Relaxed surfaces of Cs2LaF5 (Pnma)

Miller indices refer to the conventional cell with roughly a = 12.1 Å, b = 8.0 Å, c = 7.4 Å. A slab's termination, or an adsorbate's site, needn't be the most stable one. Unless it was free, the lattice is the bulk crystal's, which may come from another functional.

A (011) slab (16 Cs, 40 F and 8 La atoms), relaxed in r2SCAN:
64
Lattice="10.7964 0 0 0 12.0154 0 0 0 26.7601" pbc="T T F"
Cs 9.933 8.069 8.242
Cs 4.535 9.954 8.242
F 4.188 7.057 8.782
F 6.982 8.185 8.808
F 1.584 9.838 8.808
F 9.587 10.966 8.782
F 2.901 0.504 9.727
F 8.299 5.504 9.727
F 0.228 1.921 9.806
F 5.627 4.087 9.806
La 6.048 6.344 9.892
La 0.65 11.679 9.892
F 5.766 0.108 10.011
F 0.368 5.9 10.011
Cs 7.936 2.165 10.113
Cs 2.538 3.842 10.113
Cs 2.293 7.93 11.059
Cs 7.691 10.093 11.059
F 10.081 8.317 11.204
F 4.683 9.706 11.204
F 4.53 6.194 11.624
F 9.928 11.829 11.624
La 9.61 6.054 11.707
La 4.212 11.969 11.707
F 7.358 7.038 11.798
F 1.96 10.985 11.798
F 3.276 1.952 12.456
F 8.674 4.055 12.456
F 6.255 0.848 12.769
F 0.856 5.16 12.769
Cs 0.185 2.149 13.024
Cs 5.583 3.859 13.024
Cs 5.213 8.156 13.736
Cs 10.611 9.867 13.736
F 9.94 6.855 13.991
F 4.542 11.168 13.991
F 2.122 7.96 14.305
F 7.521 10.063 14.305
F 8.836 1.03 14.962
F 3.438 4.977 14.962
La 6.584 0.046 15.053
F 0.868 0.187 15.136
F 6.266 5.821 15.136
La 1.186 5.961 15.053
F 6.113 2.309 15.556
F 0.715 3.698 15.556
Cs 3.105 1.923 15.702
Cs 8.503 4.085 15.702
Cs 8.258 8.173 16.647
Cs 2.86 9.85 16.647
F 10.428 6.115 16.749
F 5.03 11.908 16.749
La 10.146 0.336 16.868
La 4.748 5.672 16.868
F 2.497 6.512 17.033
F 5.17 7.929 16.954
F 10.568 10.094 16.954
F 7.895 11.511 17.033
F 1.21 1.049 17.978
F 9.213 2.177 17.952
F 3.814 3.831 17.952
F 6.608 4.958 17.978
Cs 6.262 2.061 18.518
Cs 0.864 3.947 18.518

A (101) slab (16 Cs, 40 F and 8 La atoms), relaxed in r2SCAN:
64
Lattice="7.9924 0 0 0 14.0376 0 0 0 27.442" pbc="T T F"
F 5.994 10.234 8.27
F 1.998 3.709 8.472
Cs 4.016 5.63 8.516
Cs 7.972 5.63 8.516
F 1.998 0.46 8.617
Cs 0.006 12.427 8.827
Cs 3.99 12.427 8.827
F 5.994 0.422 9.023
F 0.229 8.552 9.338
F 3.767 8.552 9.338
La 1.998 2.133 10.177
F 4.28 3.214 10.186
F 7.708 3.214 10.186
La 5.994 9.118 10.241
F 1.998 6.409 10.379
F 5.994 6.734 10.369
F 1.998 11.03 10.724
F 5.994 11.382 10.855
La 5.994 1.659 10.953
La 1.998 8.707 10.97
F 0.258 0.672 11.073
F 3.738 0.672 11.073
F 4.23 9.155 11.935
F 7.759 9.155 11.935
F 1.998 3.073 12.341
Cs 3.997 5.367 12.493
Cs 7.991 5.367 12.493
F 5.994 3.219 12.737
F 5.994 0.327 12.866
Cs 4.02 12.183 12.91
Cs 7.969 12.183 12.91
F 1.998 7.624 13.023
F 5.994 6.413 14.419
Cs 0.024 1.855 14.532
Cs 3.972 1.855 14.532
F 1.998 13.711 14.576
F 1.998 10.818 14.705
Cs 0.001 8.671 14.949
Cs 3.995 8.671 14.949
F 5.994 10.965 15.101
F 0.234 4.882 15.507
F 3.762 4.882 15.507
F 4.254 13.366 16.369
F 7.734 13.366 16.369
La 5.994 5.331 16.472
La 1.998 12.378 16.489
F 1.998 2.656 16.587
F 5.994 3.007 16.718
F 1.998 7.304 17.073
F 5.994 7.629 17.063
La 1.998 4.919 17.201
F 0.284 10.824 17.256
F 3.712 10.824 17.256
La 5.994 11.905 17.265
F 4.225 5.485 18.104
F 7.764 5.485 18.104
F 1.998 13.616 18.419
Cs 4.002 1.61 18.615
Cs 7.986 1.61 18.615
F 5.994 13.578 18.825
Cs 0.02 8.407 18.926
Cs 3.976 8.407 18.926
F 5.994 10.328 18.97
F 1.998 3.804 19.172

A (110) slab (16 Cs, 40 F and 8 La atoms), relaxed in r2SCAN:
64
Lattice="7.2584 0 0 0 14.4308 0 0 0 30.2381" pbc="T T F"
F 7.058 14.325 8.835
F 0.861 3.486 9.104
F 2.753 7.149 9.304
F 2.949 10.673 9.313
Cs 0.006 6.217 9.454
F 6.143 9.012 9.504
Cs 4.237 13.331 9.535
F 2.652 1.208 10.206
La 0.389 1.572 10.25
La 3.985 8.841 10.212
Cs 0.376 11.582 10.436
Cs 3.354 4.385 10.615
F 6.082 3.161 11.196
F 4.9 6.988 11.361
F 6.354 0.049 11.515
F 4.881 10.608 11.705
F 2.6 9.094 12.137
F 2.686 12.853 12.07
F 0.882 5.517 12.282
F 1.113 2.298 12.481
Cs 3.91 1.063 12.917
Cs 6.981 8.334 12.977
La 6.837 3.934 13.421
F 4.509 4.058 13.364
F 0.94 10.99 13.46
La 3.271 11.082 13.464
Cs 3.362 6.667 13.974
Cs 0.317 13.884 14.059
F 4.673 12.785 14.473
F 4.528 9.46 14.579
F 6.203 2.066 14.675
F 6.239 5.85 14.857
F 1.02 4.155 15.381
F 1.056 7.938 15.563
F 2.73 0.545 15.659
F 2.585 11.65 15.765
Cs 6.941 10.551 16.179
Cs 3.897 3.337 16.264
La 0.421 6.07 16.817
La 3.987 13.353 16.774
F 6.318 13.445 16.778
F 2.75 5.946 16.874
Cs 0.277 1.67 17.261
Cs 3.348 8.941 17.321
F 6.145 7.707 17.757
F 6.376 4.487 17.956
F 4.659 0.91 18.101
F 4.572 11.582 18.168
F 2.377 13.827 18.533
F 0.904 9.955 18.723
F 2.358 3.016 18.877
F 1.177 6.843 19.042
Cs 3.904 5.619 19.623
Cs 6.883 12.853 19.802
La 3.274 1.163 20.027
La 6.869 8.432 19.988
F 4.606 8.796 20.032
F 1.115 0.992 20.734
Cs 3.021 11.104 20.703
Cs 7.253 3.788 20.785
F 4.505 2.855 20.934
F 4.309 13.762 20.925
F 6.397 6.518 21.134
F 0.201 10.11 21.403

A (100) slab (8 Cs, 20 F and 4 La atoms), relaxed in r2SCAN:
32
Lattice="7.2584 0 0 0 7.9924 0 0 0 26.8102" pbc="T T F"
F 1.159 1.998 8.264
Cs 3.257 0.004 8.515
Cs 3.257 3.992 8.515
F 1.154 5.994 8.619
F 6.103 0.264 9.685
F 6.103 3.732 9.685
F 4.507 5.994 10.143
La 6.867 5.994 10.336
La 0.356 1.998 10.417
F 2.728 1.998 10.609
F 1.053 4.241 11.207
F 1.053 7.748 11.207
F 6.378 1.998 12.415
Cs 3.94 0.026 12.468
Cs 3.94 3.97 12.468
F 6.21 5.994 12.571
F 2.581 1.998 14.239
Cs 0.311 4.022 14.343
Cs 0.311 7.967 14.343
F 2.749 5.994 14.395
F 4.682 0.245 15.603
F 4.682 3.752 15.603
F 6.357 5.994 16.202
La 3.985 5.994 16.393
La 3.238 1.998 16.474
F 0.878 1.998 16.667
F 2.474 4.26 17.125
F 2.474 7.729 17.125
F 4.784 1.998 18.191
Cs 6.887 4 18.295
Cs 6.887 7.989 18.295
F 4.788 5.994 18.547

A (210) slab (24 Cs, 60 F and 12 La atoms), relaxed in r2SCAN:
96
Lattice="7.2584 0 0 0 19.9971 0 0 0 31.4991" pbc="T T F"
F 0.91 3.09 8.443
F 2.72 13.089 8.443
F 4.733 1.821 9.173
Cs 3.252 4.405 9.229
F 6.154 11.82 9.173
Cs 0.377 14.403 9.229
F 2.827 9.973 9.614
F 0.802 19.972 9.614
La 6.906 1.936 9.888
La 3.981 11.934 9.888
Cs 0.044 9.208 10.05
Cs 3.585 19.207 10.05
F 1.083 6.445 10.347
F 2.546 16.444 10.347
F 6.003 4.071 10.759
F 4.884 14.07 10.759
F 5.981 0.609 11.634
F 1.076 2.856 11.59
F 4.906 10.607 11.634
F 2.554 12.854 11.59
Cs 3.403 7.981 11.74
Cs 0.226 17.979 11.74
F 2.731 5.067 12.237
La 0.393 5.183 12.155
F 0.898 15.066 12.237
La 3.236 15.182 12.155
F 6.253 7.157 12.446
F 4.634 17.155 12.446
Cs 3.938 2.426 12.68
Cs 6.95 12.425 12.68
F 0.951 9.595 12.934
F 2.678 19.594 12.934
F 6.404 4.067 13.805
F 4.484 14.066 13.805
Cs 0.281 1.202 14.143
F 1.057 6.531 14.116
Cs 3.348 11.201 14.143
F 2.572 16.53 14.116
F 4.538 8.496 14.384
F 6.35 18.494 14.384
La 6.865 8.446 14.467
La 4.023 18.444 14.467
Cs 3.914 5.556 14.961
Cs 6.974 15.555 14.961
F 2.586 2.912 15.246
F 1.043 12.911 15.246
F 4.67 0.704 15.25
F 6.218 10.703 15.25
F 1.04 9.294 16.249
F 2.589 19.293 16.249
F 6.215 7.086 16.253
F 4.672 17.085 16.253
Cs 0.284 4.443 16.538
Cs 3.345 14.441 16.538
La 3.235 1.553 17.032
La 0.394 11.551 17.032
F 0.909 1.503 17.115
F 2.72 11.501 17.115
F 4.686 3.467 17.383
Cs 3.911 8.796 17.356
F 6.201 13.466 17.383
Cs 6.977 18.795 17.356
F 2.775 5.931 17.694
F 0.854 15.93 17.694
F 4.58 0.403 18.565
F 6.307 10.402 18.565
Cs 0.309 7.572 18.819
Cs 3.321 17.571 18.819
F 2.624 2.842 19.053
F 1.005 12.84 19.053
La 4.022 4.815 19.344
F 6.36 4.931 19.262
La 6.866 14.814 19.344
F 4.527 14.93 19.262
Cs 7.032 2.018 19.759
Cs 3.855 12.016 19.759
F 4.705 7.143 19.909
F 2.352 9.39 19.865
F 6.183 17.141 19.909
F 1.277 19.388 19.865
F 2.374 5.927 20.74
F 1.255 15.926 20.74
F 4.712 3.553 21.152
F 6.175 13.552 21.152
Cs 3.674 0.79 21.449
Cs 7.214 10.789 21.449
La 3.277 8.063 21.611
La 0.352 18.061 21.611
F 6.456 0.025 21.885
F 4.431 10.024 21.885
Cs 6.881 5.594 22.27
F 1.104 8.177 22.326
Cs 4.006 15.592 22.27
F 2.525 18.176 22.326
F 4.539 6.908 23.056
F 6.349 16.907 23.056
